Relaxed point defects in Zr6O11 (Pmm2)

Each is one defect in a periodic cell, named by the atoms that it adds and removes. Nearby atoms may have rearranged, and its site needn't be the most stable one. Unless it was free, the lattice is the bulk crystal's, which may come from another functional.

One interstitial F atom (FO88Zr48, charge -1), loosely relaxed in r2SCAN:
137
Lattice="7.174 -7.2078 0 -7.174 -7.2078 0 0 0 -15.6119" pbc="T T T"
Zr 0.011 -14.373 -15.589
Zr 3.578 -10.652 -15.583
Zr 0.013 -10.643 -15.57
Zr -3.593 -7.167 -15.58
O 0.07 -12.513 -14.641
O -3.661 -9.031 -14.58
O 3.626 -8.861 -14.576
O -0.045 -8.849 -14.567
O -0.217 -5.378 -14.593
O 3.805 -5.367 -14.6
O -3.662 -5.302 -14.642
O 0.071 -1.819 -14.588
O 1.801 -7.053 -14.07
O 1.787 -3.713 -14.107
O -1.752 -10.688 -13.975
O 1.786 -10.646 -14.023
O -5.381 -7.167 -14
O -1.828 -3.481 -13.982
O -2.062 -7.135 -13.873
O 5.616 -7.136 -13.902
Zr 1.791 -12.505 -13.151
Zr 1.791 -1.925 -13.145
Zr -1.705 -12.487 -13.021
Zr 1.796 -8.829 -13.002
Zr -1.888 -5.274 -13.019
Zr -1.89 -8.908 -12.927
Zr 5.475 -8.905 -12.939
Zr 1.785 -5.38 -12.801
O 0.106 -12.035 -12.081
O -3.7 -4.808 -12.088
O -0.059 -8.896 -11.992
O 3.649 -8.881 -11.999
O -0.103 -5.425 -11.972
O 3.679 -5.419 -11.982
O -3.739 -8.857 -11.904
O 0.144 -1.604 -11.922
F -5.368 -6.79 -11.396
Zr 0.208 -7.223 -10.535
Zr 3.389 -7.212 -10.535
Zr -0.066 -10.746 -10.417
Zr 0.095 -3.821 -10.427
Zr 3.465 -3.807 -10.446
Zr -3.522 -3.542 -10.415
Zr -3.484 -7.38 -10.258
Zr -0.1 -0.16 -10.27
O 0.107 -12.646 -9.507
O -3.68 -5.443 -9.507
O 0.035 -1.972 -9.35
O -3.624 -9.191 -9.333
O -0.049 -8.926 -9.32
O 3.65 -8.926 -9.33
O -0.162 -5.513 -9.305
O 3.748 -5.494 -9.311
O 1.802 -10.795 -8.883
O -5.377 -7.329 -8.872
O 1.801 -7.226 -8.921
O -1.918 -3.658 -8.859
O 1.784 -3.724 -8.888
O -1.644 -10.863 -8.847
O -2.035 -7.276 -8.786
O 5.618 -7.267 -8.797
Zr -5.381 -5.444 -7.949
Zr -1.76 -9.093 -7.83
Zr 1.793 -9.038 -7.845
Zr 1.796 -5.48 -7.815
Zr -1.795 -5.45 -7.817
Zr 5.383 -5.445 -7.821
Zr -1.824 -1.879 -7.841
Zr 1.795 -1.898 -7.807
O 0.046 -12.674 -6.828
O -3.561 -9.071 -6.751
O 3.583 -9.054 -6.753
O -3.632 -5.466 -6.826
O 0.013 -5.436 -6.758
O 3.578 -5.437 -6.761
O -0.024 -1.866 -6.762
O 0.008 -9.052 -6.746
O -1.782 -10.881 -6.255
O 1.794 -10.835 -6.279
O -5.38 -7.321 -6.275
O 1.795 -7.24 -6.289
O -1.803 -3.674 -6.262
O 1.796 -3.623 -6.267
O -1.777 -7.215 -6.227
O 5.367 -7.219 -6.236
Zr -3.599 -7.24 -5.255
Zr 0.01 -0.033 -5.257
Zr -3.582 -10.814 -5.216
Zr 0.02 -10.843 -5.24
Zr 0.009 -7.229 -5.203
Zr 3.582 -7.231 -5.209
Zr -3.603 -3.637 -5.243
Zr -0.004 -3.61 -5.223
O -0.033 -12.651 -4.212
O 0.024 -9.054 -4.17
O 3.567 -9.054 -4.177
O -3.555 -9.012 -4.164
O -3.551 -5.443 -4.209
O 0.042 -5.416 -4.18
O 3.553 -5.419 -4.182
O -0.024 -1.808 -4.172
O 1.795 -10.865 -3.658
O -5.378 -7.226 -3.668
O 1.796 -7.234 -3.661
O 1.8 -3.585 -3.666
O -1.802 -10.83 -3.639
O -1.728 -7.226 -3.605
O 5.325 -7.23 -3.616
O -1.781 -3.624 -3.645
Zr 1.8 -5.404 -2.656
Zr -1.769 -12.636 -2.617
Zr 1.797 -9.056 -2.643
Zr -1.786 -9.036 -2.606
Zr -5.377 -5.453 -2.615
Zr -1.811 -5.424 -2.611
Zr -1.793 -1.83 -2.612
Zr 1.797 -1.807 -2.596
O 0.014 -12.668 -1.606
O -3.569 -9.005 -1.568
O 0.022 -8.976 -1.564
O 3.575 -8.99 -1.572
O -3.597 -5.453 -1.604
O 0.003 -5.364 -1.584
O 3.596 -5.358 -1.586
O -0.011 -1.8 -1.574
O 1.805 -7.13 -1.075
O 1.796 -3.58 -1.065
O -1.752 -10.784 -1.023
O 1.791 -10.775 -1.032
O -5.377 -7.233 -1.031
O -1.791 -7.183 -0.965
O 5.383 -7.19 -0.981
O -1.825 -3.585 -1.027
Zr -3.574 -10.811 -0.025
Zr 0.042 -7.108 -0.024
Zr 3.566 -7.107 -0.015
Zr -0.007 -3.609 -0.021

One interstitial F atom (FO88Zr48, charge +1), loosely relaxed in r2SCAN:
137
Lattice="7.174 -7.2078 0 -7.174 -7.2078 0 0 0 -15.6119" pbc="T T T"
O -0.001 -12.511 -14.626
O -3.631 -8.942 -14.595
O -0.035 -8.921 -14.594
O 3.613 -8.925 -14.595
O -3.597 -5.303 -14.625
O -0.022 -5.341 -14.595
O 3.599 -5.338 -14.596
O 0.03 -1.732 -14.596
O -1.83 -10.714 -14.007
O 1.787 -10.701 -14.044
O -5.388 -7.111 -14.009
O -1.857 -7.125 -13.969
O 1.793 -7.136 -13.996
O 5.43 -7.126 -13.97
O 1.785 -3.551 -14.02
O -1.761 -3.506 -14.005
Zr -1.798 -12.492 -13.051
Zr 1.786 -12.455 -13.07
Zr -5.388 -8.964 -13.124
Zr -1.839 -8.91 -13.007
Zr 1.786 -8.915 -13.02
Zr 5.411 -8.91 -13.004
Zr -1.801 -5.285 -13.05
Zr 1.787 -5.335 -13.029
O -0.01 -12.366 -12.031
O -0.018 -8.916 -11.987
O 3.59 -8.912 -11.99
O -0.012 -5.392 -11.971
O 3.587 -5.38 -11.972
O -3.589 -5.151 -12.029
O -3.675 -8.918 -11.939
O 0.076 -1.709 -11.938
F -5.385 -6.973 -11.419
Zr -0.009 -10.899 -10.441
Zr 0.043 -7.313 -10.449
Zr 3.54 -7.315 -10.449
Zr -3.588 -3.692 -10.44
Zr 0.009 -3.749 -10.448
Zr 3.566 -3.747 -10.446
Zr -3.431 -7.37 -10.328
Zr 7.005 -7.371 -10.327
O 0.025 -12.714 -9.46
O -3.63 -5.51 -9.458
O -3.548 -9.138 -9.372
O 0 -9.062 -9.406
O 3.571 -9.059 -9.406
O -0.034 -5.483 -9.401
O 3.605 -5.487 -9.401
O -0.054 -1.935 -9.373
O -1.74 -10.905 -8.881
O 1.785 -10.892 -8.905
O -5.393 -7.349 -8.886
O -1.839 -7.289 -8.907
O 1.784 -7.265 -8.913
O 5.412 -7.29 -8.91
O -1.87 -3.696 -8.879
O 1.788 -3.682 -8.902
Zr 1.786 -9.097 -7.866
Zr -5.388 -5.522 -7.892
Zr -1.791 -9.123 -7.836
Zr -1.8 -5.477 -7.838
Zr 1.787 -5.483 -7.843
Zr 5.37 -5.477 -7.84
Zr -1.813 -1.916 -7.836
Zr 1.787 -1.901 -7.822
O -0.001 -12.693 -6.836
O -3.586 -9.084 -6.787
O 0.002 -9.077 -6.803
O 3.569 -9.077 -6.803
O -3.603 -5.487 -6.834
O -0.01 -5.463 -6.804
O 3.581 -5.462 -6.805
O -0.017 -1.878 -6.789
O -1.796 -10.87 -6.286
O 1.786 -10.869 -6.295
O -5.389 -7.278 -6.281
O -1.793 -7.264 -6.286
O 5.364 -7.265 -6.288
O 1.786 -7.25 -6.292
O -1.807 -3.664 -6.284
O 1.785 -3.662 -6.278
Zr -3.592 -7.232 -5.251
Zr -0.011 -0.025 -5.252
Zr 0.006 -10.831 -5.246
Zr 3.566 -10.831 -5.245
Zr -0.004 -7.225 -5.241
Zr 3.576 -7.226 -5.242
Zr -0.009 -3.619 -5.229
Zr 3.581 -3.619 -5.23
O -0.013 -12.639 -4.223
O -3.587 -9.028 -4.194
O 0 -9.035 -4.205
O 3.57 -9.034 -4.205
O -3.588 -5.43 -4.222
O -0.003 -5.426 -4.205
O 3.574 -5.427 -4.206
O -0.012 -1.82 -4.194
O -1.801 -10.826 -3.666
O 1.786 -10.832 -3.674
O -5.387 -7.225 -3.669
O -1.791 -7.222 -3.661
O 1.785 -7.219 -3.662
O 5.364 -7.223 -3.662
O -1.802 -3.616 -3.664
O 1.787 -3.611 -3.662
Zr 1.785 -9.032 -2.65
Zr -1.804 -9.028 -2.643
Zr -5.388 -5.434 -2.648
Zr -1.804 -5.424 -2.641
Zr 1.786 -5.418 -2.639
Zr 5.376 -5.425 -2.642
Zr -1.798 -1.819 -2.641
Zr 1.786 -1.814 -2.627
O -0.003 -12.601 -1.612
O -3.587 -8.985 -1.589
O -0.005 -8.969 -1.596
O 3.576 -8.971 -1.595
O -3.6 -5.391 -1.61
O -0.009 -5.361 -1.596
O 3.582 -5.36 -1.597
O -0.015 -1.776 -1.59
O 1.784 -10.757 -1.055
O -1.791 -10.767 -1.045
O -5.388 -7.176 -1.043
O -1.8 -7.154 -1.025
O 5.372 -7.156 -1.025
O 1.787 -7.148 -1.031
O -1.81 -3.559 -1.043
O 1.786 -3.551 -1.036
Zr -0.003 -14.321 -0.016
Zr -3.583 -10.744 -0.035
Zr -0.004 -10.699 -0.027
Zr 3.573 -10.701 -0.03
Zr -3.599 -7.115 -0.014
Zr -0.007 -7.13 -0.018
Zr 3.578 -7.13 -0.015
Zr -0.019 -3.536 -0.033

One interstitial F atom (FO88Zr48, atomic moments summing to 0.5 μB), loosely relaxed in r2SCAN:
137
Lattice="7.174 -7.2078 0 -7.174 -7.2078 0 0 0 -15.6119" pbc="T T T"
Zr 0.011 -14.37 -15.593
Zr 0.014 -10.637 -15.573
Zr 3.576 -10.646 -15.587
Zr -3.592 -7.163 -15.582
O 0.068 -12.51 -14.633
O -3.652 -9.022 -14.572
O -0.033 -8.831 -14.564
O 3.611 -8.844 -14.573
O -0.218 -5.36 -14.589
O -3.661 -5.298 -14.632
O 3.808 -5.35 -14.596
O 0.061 -1.811 -14.579
O 1.8 -7.029 -14.079
O 1.788 -3.694 -14.091
O -1.73 -10.677 -13.966
O 1.785 -10.636 -14.02
O -5.381 -7.164 -14.005
O -1.85 -3.469 -13.973
O -2.056 -7.127 -13.861
O 5.606 -7.128 -13.894
Zr 1.79 -12.51 -13.168
Zr 1.795 -8.787 -13.062
Zr 1.791 -1.908 -13.139
Zr -1.698 -12.475 -13.021
Zr -1.898 -5.26 -13.018
Zr -1.865 -8.898 -12.931
Zr 5.449 -8.894 -12.944
Zr 1.783 -5.351 -12.807
O 0.128 -12.036 -12.06
O -3.724 -4.804 -12.067
O -0.006 -8.924 -11.973
O 3.596 -8.906 -11.979
O -0.104 -5.432 -11.974
O 3.677 -5.424 -11.985
O -3.717 -8.865 -11.907
O 0.121 -1.607 -11.929
F -5.366 -6.808 -11.398
Zr 0.171 -7.209 -10.517
Zr 3.426 -7.198 -10.517
Zr -0.154 -10.784 -10.379
Zr 0.107 -3.817 -10.428
Zr 3.452 -3.799 -10.448
Zr -3.435 -3.58 -10.376
Zr -3.483 -7.392 -10.254
Zr -0.101 -0.171 -10.268
O 0.063 -12.659 -9.482
O -3.637 -5.457 -9.481
O 3.625 -8.953 -9.354
O -3.635 -9.188 -9.328
O -0.023 -8.953 -9.345
O -0.164 -5.51 -9.305
O 3.748 -5.489 -9.313
O 0.045 -1.969 -9.348
O -1.672 -10.862 -8.852
O 1.803 -10.817 -8.928
O -5.379 -7.319 -8.874
O 1.802 -7.235 -8.937
O -1.894 -3.658 -8.862
O 1.783 -3.73 -8.89
O -2 -7.292 -8.804
O 5.583 -7.283 -8.817
Zr 1.795 -9.059 -7.856
Zr -5.381 -5.441 -7.941
Zr -1.765 -9.091 -7.813
Zr -1.795 -5.467 -7.806
Zr 1.796 -5.491 -7.814
Zr 5.383 -5.463 -7.813
Zr -1.818 -1.877 -7.825
Zr 1.794 -1.898 -7.803
O 0.046 -12.682 -6.824
O -3.559 -9.074 -6.751
O 0.008 -9.063 -6.759
O 3.585 -9.065 -6.767
O -3.633 -5.475 -6.821
O 0.017 -5.447 -6.76
O 3.575 -5.448 -6.763
O -0.028 -1.87 -6.761
O -1.783 -10.891 -6.262
O 1.795 -10.841 -6.301
O -5.38 -7.332 -6.273
O 1.795 -7.257 -6.299
O -1.802 -3.687 -6.267
O 1.796 -3.624 -6.273
O -1.776 -7.222 -6.236
O 5.367 -7.226 -6.248
Zr 0.02 -10.845 -5.241
Zr -3.599 -7.242 -5.247
Zr 0.013 -7.229 -5.203
Zr 3.58 -7.231 -5.211
Zr -3.602 -3.64 -5.243
Zr -0.002 -3.613 -5.22
Zr 3.591 -3.609 -5.214
Zr 0.01 -0.035 -5.25
O -0.032 -12.651 -4.209
O 0.023 -9.055 -4.176
O 3.568 -9.055 -4.183
O -3.556 -9.017 -4.163
O -3.551 -5.443 -4.205
O 0.043 -5.419 -4.181
O 3.553 -5.422 -4.183
O -0.021 -1.812 -4.169
O 1.796 -10.864 -3.668
O -5.377 -7.224 -3.665
O 1.796 -7.235 -3.667
O 1.801 -3.587 -3.667
O -1.799 -10.831 -3.643
O -1.732 -7.226 -3.609
O 5.331 -7.23 -3.625
O -1.782 -3.624 -3.647
Zr 1.801 -5.408 -2.658
Zr -1.764 -12.637 -2.62
Zr 1.797 -9.057 -2.647
Zr -1.785 -9.038 -2.609
Zr -5.377 -5.449 -2.613
Zr -1.815 -5.424 -2.612
Zr -1.792 -1.83 -2.614
Zr 1.798 -1.807 -2.597
O 0.015 -12.661 -1.6
O -3.569 -9 -1.564
O 0.023 -8.97 -1.563
O 3.574 -8.985 -1.572
O -3.598 -5.442 -1.595
O 0.002 -5.36 -1.583
O 3.599 -5.354 -1.586
O -0.01 -1.796 -1.57
O 1.806 -7.121 -1.078
O 1.797 -3.576 -1.059
O -1.751 -10.776 -1.021
O 1.791 -10.768 -1.034
O -5.376 -7.228 -1.028
O -1.793 -7.175 -0.966
O 5.385 -7.185 -0.985
O -1.825 -3.577 -1.023
Zr -3.572 -10.796 -0.029
Zr 0.038 -7.085 -0.036
Zr 3.572 -7.084 -0.026
Zr -0.008 -3.593 -0.025

One interstitial Mg atom (MgO88Zr48, charge +2), loosely relaxed in r2SCAN:
137
Lattice="7.174 -7.2078 0 -7.174 -7.2078 0 0 0 -15.6119" pbc="T T T"
Zr -0.14 -10.62 -15.562
Zr 0.114 -6.998 -15.568
Zr 0.089 -3.443 -15.596
Zr 3.493 -7.137 -15.549
Zr -3.626 -10.547 -15.424
O -0.374 -12.569 -14.869
Mg 1.687 -12.599 -14.753
O -3.524 -5.361 -14.683
O 3.406 -9.101 -14.637
O -0.015 -8.858 -14.557
O 3.573 -5.308 -14.595
O 0.316 -5.225 -14.643
O 0.121 -1.68 -14.541
O -3.658 -8.635 -14.433
O -1.646 -6.958 -14.192
O -1.702 -3.518 -14.15
O 5.251 -7.245 -14.137
O -1.939 -10.577 -13.993
O 1.845 -7.173 -13.979
O 1.975 -3.404 -13.829
O 1.388 -10.951 -13.748
O -5.856 -6.741 -13.374
Zr -1.782 -12.57 -13.213
Zr 1.762 -9.118 -13.059
Zr -1.808 -8.678 -13.097
Zr 5.383 -8.965 -13.018
Zr 1.812 -5.312 -13.012
Zr -2.026 -5.236 -13
Zr -5.326 -8.693 -12.883
O -3.703 -4.441 -12.267
O -0.12 -5.425 -12.072
O -0.46 -11.718 -11.987
O 3.586 -8.831 -11.981
O -0.036 -1.858 -11.958
Zr 1.681 -12.561 -11.85
O -0.106 -8.87 -11.882
O 3.717 -5.236 -11.949
O -3.34 -9.26 -11.75
Zr 0.081 -3.705 -10.609
Zr 3.648 -10.617 -10.457
Zr 0.175 -7.052 -10.55
Zr 3.532 -7.09 -10.513
Zr 3.181 -3.676 -10.496
Zr 0.06 -10.562 -10.34
Zr -3.651 -7.555 -10.294
Zr -0.053 -0.361 -10.314
O 0.498 -12.717 -9.982
O -4.106 -5.477 -10.023
O 3.608 -8.813 -9.371
O -0.213 -5.405 -9.367
O -0.308 -2.09 -9.352
O -0.064 -8.746 -9.312
O 3.666 -5.35 -9.306
O -3.539 -9.313 -9.155
O 5.564 -7.167 -8.96
O 1.788 -7.115 -9.013
O -1.413 -10.905 -8.893
O 1.706 -10.679 -8.924
O -5.409 -7.45 -8.857
O -2.125 -7.21 -8.888
O 1.667 -3.653 -8.925
O -2.295 -3.747 -8.792
Zr -5.376 -5.402 -8.107
Zr -1.75 -9.02 -7.871
Zr 1.777 -8.912 -7.86
Zr -1.849 -1.878 -7.88
Zr -1.752 -5.455 -7.797
Zr 1.79 -5.399 -7.848
Zr 5.305 -5.438 -7.836
Zr -5.264 -9.119 -7.647
O 0.066 -12.901 -7.087
O -3.668 -5.604 -7.015
O 0.015 -9.105 -6.755
O 3.524 -9.078 -6.788
O 3.546 -5.46 -6.754
O 0.039 -5.396 -6.771
O -0.043 -1.917 -6.797
O -3.441 -9.126 -6.642
O 1.775 -7.257 -6.358
O 5.32 -7.287 -6.383
O -1.721 -11.047 -6.27
O 1.79 -10.96 -6.331
O -1.738 -7.238 -6.329
O -1.817 -3.697 -6.305
O 1.848 -3.626 -6.269
O -5.335 -7.541 -6.115
Zr -0.051 -0.088 -5.361
Zr -0.001 -7.308 -5.255
Zr 3.575 -7.298 -5.28
Zr -3.625 -3.67 -5.297
Zr -0.012 -3.635 -5.253
Zr 0.067 -10.899 -5.238
Zr -3.536 -7.32 -5.181
Zr 3.664 -3.699 -5.219
O 0.214 -12.749 -4.369
O -3.388 -5.452 -4.342
O 0.043 -9.104 -4.191
O 3.622 -9.083 -4.235
O 0.022 -5.496 -4.225
O 3.594 -5.501 -4.183
O 0.117 -1.817 -4.181
O -3.515 -9.166 -4.084
O 5.405 -7.272 -3.775
O -1.715 -10.953 -3.66
O -1.746 -7.334 -3.717
O 1.812 -7.287 -3.736
O 1.803 -3.712 -3.675
O -1.654 -3.632 -3.718
O 1.857 -10.912 -3.626
O -5.073 -7.264 -3.416
Zr -1.677 -5.479 -2.772
Zr 1.798 -9.057 -2.705
Zr 1.807 -5.507 -2.674
Zr 5.25 -5.529 -2.653
Zr -1.761 -1.857 -2.69
Zr 1.853 -1.941 -2.665
Zr -1.766 -9.135 -2.612
Zr -5.415 -5.474 -2.551
O -0.115 -12.926 -1.79
O 3.546 -9.371 -1.714
O -3.425 -5.455 -1.685
O 0.075 -9.369 -1.639
O 3.519 -5.568 -1.569
O 0.082 -5.429 -1.594
O 0.088 -1.658 -1.587
O -3.578 -8.869 -1.472
O -1.546 -7.327 -1.177
O 1.787 -7.404 -1.093
O 5.178 -7.436 -1.137
O -1.61 -3.542 -1.127
O -1.93 -10.797 -1.021
O 1.869 -3.503 -1.015
O 1.752 -11.245 -0.728
O -5.366 -6.857 -0.551
Zr -3.314 -7.103 -0.194
Zr 6.954 -7.246 -0.127
Zr -3.398 -3.556 -0.141

One interstitial Mg atom (MgO88Zr48), loosely relaxed in r2SCAN:
137
Lattice="7.174 -7.2078 0 -7.174 -7.2078 0 0 0 -15.6119" pbc="T T T"
Zr -0.004 -14.349 -15.559
Zr -3.624 -7.197 -15.606
Zr -0.007 -10.746 -15.534
O -3.629 -5.324 -14.653
O 3.885 -5.322 -14.71
O 0.025 -12.577 -14.561
O -3.663 -9.025 -14.599
O 3.52 -8.93 -14.576
O 0.001 -8.82 -14.566
O -0.122 -5.396 -14.608
O 0.113 -1.769 -14.61
O 1.91 -6.969 -14.151
O -1.769 -3.473 -14.177
O 1.793 -3.661 -14.051
O 1.675 -10.676 -13.969
O -2.038 -7.185 -14.045
O 5.405 -7.226 -13.951
O -1.62 -10.71 -13.884
O -5.316 -7.147 -13.945
Zr -1.824 -5.356 -13.206
Zr -5.35 -9.016 -13.086
Zr 1.736 -8.741 -13.146
Zr 1.838 -12.479 -13.045
Zr 5.328 -8.997 -12.989
Zr -1.67 -8.873 -12.961
Zr 5.292 -5.357 -13.032
Zr 1.489 -5.344 -12.888
O -3.403 -4.515 -12.279
O 3.411 -5.368 -12.076
O -0.258 -4.546 -12.097
O -0.053 -12.688 -11.984
O -3.563 -9.05 -11.98
O 3.439 -8.878 -11.953
O 0.042 -1.551 -12.024
O 0.181 -9.357 -11.895
Zr -0.307 -10.942 -10.555
Zr 6.802 -7.25 -10.567
Zr 3.596 -3.755 -10.554
Zr 3.53 -7.261 -10.47
Zr -3.346 -3.505 -10.467
Zr -3.252 -7.603 -10.398
Zr 0.052 -7.536 -10.395
Zr 0.071 -3.514 -10.365
Mg -5.168 -5.579 -10.178
O -3.087 -5.53 -9.879
O -0.013 -5.516 -9.574
O 3.432 -5.439 -9.421
O 0.172 -12.724 -9.331
O 0.232 -9.331 -9.347
O -3.614 -9.24 -9.299
O 3.566 -8.99 -9.333
O 0.117 -1.622 -9.332
O -1.771 -10.956 -8.904
O -1.674 -7.433 -8.896
O 1.724 -7.341 -8.907
O 5.314 -7.196 -8.947
O -1.713 -3.591 -8.907
O -4.93 -7.084 -8.751
O 1.593 -3.619 -8.837
O 2.271 -11.134 -8.739
Zr -1.779 -5.496 -8.028
Zr 1.833 -9.223 -7.9
Zr -5.376 -8.969 -7.893
Zr 1.73 -5.493 -7.933
Zr 5.321 -5.479 -7.81
Zr -1.79 -1.812 -7.793
Zr -1.802 -9.181 -7.722
Zr -5.45 -5.485 -7.489
O -0.066 -5.49 -6.887
O 0.04 -9.194 -6.77
O 3.574 -9.101 -6.76
O -3.466 -5.512 -6.82
O 3.547 -5.49 -6.832
O 0.023 -1.793 -6.771
O -0.132 -12.667 -6.661
O -3.623 -9.045 -6.74
O -1.763 -7.402 -6.285
O 1.765 -7.261 -6.318
O 5.334 -7.308 -6.287
O 1.77 -3.693 -6.289
O -1.772 -3.576 -6.316
O 1.788 -10.955 -6.18
O -1.855 -10.84 -6.249
O -5.407 -7.203 -6.173
Zr 0.01 -7.244 -5.263
Zr 3.519 -7.247 -5.251
Zr -0.002 -3.635 -5.275
Zr -3.525 -7.256 -5.222
Zr 7.108 -7.261 -5.162
Zr -3.52 -3.625 -5.231
Zr 3.508 -3.623 -5.217
Zr -0.046 -10.821 -5.148
O 0.01 -5.442 -4.254
O -3.598 -9.045 -4.161
O -0.049 -9.01 -4.165
O 3.58 -9.048 -4.18
O -3.65 -5.438 -4.215
O 3.564 -5.441 -4.228
O -0.051 -1.867 -4.179
O -0.021 -12.652 -4.127
O -1.844 -7.214 -3.671
O 1.793 -7.246 -3.702
O 5.381 -7.233 -3.651
O -1.835 -3.655 -3.704
O 1.787 -3.618 -3.679
O -1.786 -10.835 -3.621
O 1.724 -10.819 -3.607
O -5.446 -7.25 -3.611
Zr 1.797 -5.438 -2.677
Zr 1.753 -12.646 -2.615
Zr -1.805 -9.026 -2.601
Zr 1.792 -9.034 -2.602
Zr -1.847 -5.433 -2.622
Zr 5.409 -5.44 -2.597
Zr -1.8 -1.856 -2.644
Zr 1.775 -1.831 -2.607
O -3.614 -8.961 -1.574
O 3.603 -8.988 -1.577
O -0.007 -8.941 -1.569
O -3.631 -5.408 -1.61
O -0.006 -5.415 -1.636
O 3.585 -5.401 -1.634
O -0.028 -1.859 -1.584
O -0.011 -12.537 -1.524
O -1.817 -7.162 -1.051
O 1.815 -7.177 -1.11
O -1.819 -3.623 -1.111
O 1.786 -3.611 -1.072
O -1.797 -10.714 -0.991
O 1.78 -10.72 -0.992
O -5.437 -7.199 -1.015
O 5.418 -7.18 -1.03
Zr 0.023 -7.128 -0.125
Zr -3.623 -10.769 -0.033
Zr 3.59 -10.712 -0.02
Zr 3.601 -7.115 -0.023
Zr -0.027 -3.528 -0.037

One interstitial Mg atom (MgO88Zr48, charge -2), loosely relaxed in r2SCAN:
137
Lattice="7.174 -7.2078 0 -7.174 -7.2078 0 0 0 -15.6119" pbc="T T T"
Zr 3.589 -10.705 -15.585
Zr -3.628 -7.212 -15.607
Zr 0 -14.344 -15.526
Zr -0.01 -10.735 -15.549
O -3.774 -9.042 -14.657
O -3.624 -5.343 -14.666
O 3.919 -5.34 -14.713
O 0.049 -12.547 -14.565
O 3.573 -8.914 -14.573
O 0.034 -8.837 -14.55
O -0.137 -5.43 -14.604
O 0.118 -1.791 -14.622
O -1.761 -3.507 -14.153
O 1.953 -6.973 -14.145
O 1.785 -3.713 -14.064
O -1.659 -10.686 -13.986
O 1.733 -10.667 -13.983
O -2.079 -7.246 -14.042
O 5.483 -7.209 -13.959
O -5.345 -7.151 -13.944
Zr -1.805 -5.412 -13.184
Zr 1.872 -12.48 -13.053
Zr 1.758 -8.728 -13.112
Zr 1.835 -1.853 -13.101
Zr -1.847 -12.541 -13.025
Zr 5.362 -8.98 -12.981
Zr -1.6 -8.914 -12.887
Zr 1.473 -5.378 -12.844
O -3.392 -4.567 -12.286
O 3.428 -5.432 -12.087
O -0.248 -4.55 -12.091
O 0.001 -12.69 -12.002
O -3.556 -9.024 -12.004
O 3.472 -8.944 -11.975
O 0.067 -1.581 -12.017
O 0.202 -9.375 -11.882
Zr -0.337 -10.989 -10.553
Zr 3.68 -7.167 -10.563
Zr 6.769 -7.209 -10.613
Zr 3.73 -3.781 -10.606
Zr -3.338 -3.472 -10.496
Zr -3.268 -7.607 -10.408
Zr 0.081 -7.507 -10.384
Zr 0.067 -3.482 -10.375
Mg -5.154 -5.565 -10.185
O -3.088 -5.517 -9.892
O -0.061 -5.507 -9.592
O 3.523 -8.954 -9.361
O 3.359 -5.432 -9.361
O 0.196 -12.727 -9.292
O -3.651 -9.26 -9.339
O 0.153 -9.338 -9.321
O 0.114 -1.584 -9.342
O -1.803 -10.914 -8.891
O -1.704 -7.424 -8.892
O 5.298 -7.24 -8.937
O -1.738 -3.567 -8.902
O 2.263 -11.138 -8.758
O 1.601 -7.337 -8.802
O -4.91 -7.074 -8.758
O 1.503 -3.611 -8.785
Zr -1.793 -5.488 -8.064
Zr 1.837 -9.239 -7.971
Zr -5.382 -8.968 -7.936
Zr 1.745 -5.479 -7.891
Zr 5.318 -5.484 -7.925
Zr 5.36 -9.021 -7.781
Zr -1.754 -9.146 -7.715
Zr 1.693 -12.699 -7.504
O -0.115 -5.431 -6.874
O 3.515 -9.068 -6.753
O -3.63 -9.025 -6.766
O -3.476 -5.504 -6.836
O 3.615 -5.424 -6.808
O 0.024 -1.805 -6.773
O -0.174 -12.665 -6.667
O 0.094 -9.104 -6.738
O -1.763 -7.396 -6.273
O 5.327 -7.341 -6.281
O 1.776 -3.716 -6.265
O -1.809 -3.523 -6.287
O 1.768 -10.976 -6.19
O -1.817 -10.744 -6.229
O -5.425 -7.186 -6.177
O 1.779 -7.076 -6.235
Zr 0.011 -7.235 -5.254
Zr -0.012 -3.641 -5.293
Zr -3.535 -7.262 -5.244
Zr 7.094 -7.265 -5.177
Zr 3.536 -7.224 -5.231
Zr -3.553 -3.618 -5.226
Zr 3.532 -3.63 -5.242
Zr -0.043 -10.817 -5.149
O -3.583 -9.047 -4.179
O 3.569 -9.038 -4.171
O -3.668 -5.443 -4.228
O -0.002 -5.428 -4.23
O 3.566 -5.425 -4.206
O -0.075 -1.868 -4.183
O -0.011 -12.655 -4.13
O -0.045 -9.006 -4.147
O -1.847 -7.211 -3.669
O 1.786 -7.242 -3.661
O -1.864 -3.658 -3.686
O 1.782 -3.611 -3.679
O -1.775 -10.843 -3.629
O 1.737 -10.82 -3.606
O -5.448 -7.266 -3.617
O 5.373 -7.226 -3.647
Zr 1.786 -5.421 -2.665
Zr -1.759 -12.64 -2.585
Zr -1.806 -9.029 -2.615
Zr 1.796 -9.035 -2.588
Zr -5.416 -5.454 -2.622
Zr -1.847 -5.434 -2.619
Zr -1.801 -1.856 -2.637
Zr 1.77 -1.839 -2.604
O -3.609 -8.978 -1.599
O -0.01 -8.975 -1.555
O 3.604 -8.968 -1.568
O -3.632 -5.461 -1.623
O -0.019 -5.413 -1.62
O 3.585 -5.431 -1.63
O -0.03 -1.908 -1.594
O 0.002 -12.534 -1.526
O -1.809 -7.192 -1.051
O 1.797 -7.185 -1.089
O -1.84 -3.634 -1.095
O 1.792 -3.644 -1.076
O -1.8 -10.746 -1.034
O 1.802 -10.727 -0.995
O -5.45 -7.225 -1.023
O 5.439 -7.188 -1.031
Zr 0.011 -7.153 -0.099
Zr 3.599 -7.118 -0.026
Zr -0.033 -3.559 -0.024
Zr 3.564 -3.586 -0.028
